Relaxed crystal structures

MoS2 (P-3m1), relaxed in rev-vdW-DF2:
{"group": "P-3m1", "cell": {"a": 3.194, "c": 5.981}, "sites": [["Mo", "1a", 0, 0, 0], ["S", "2d", "1/3", "2/3", 0.2637]]}
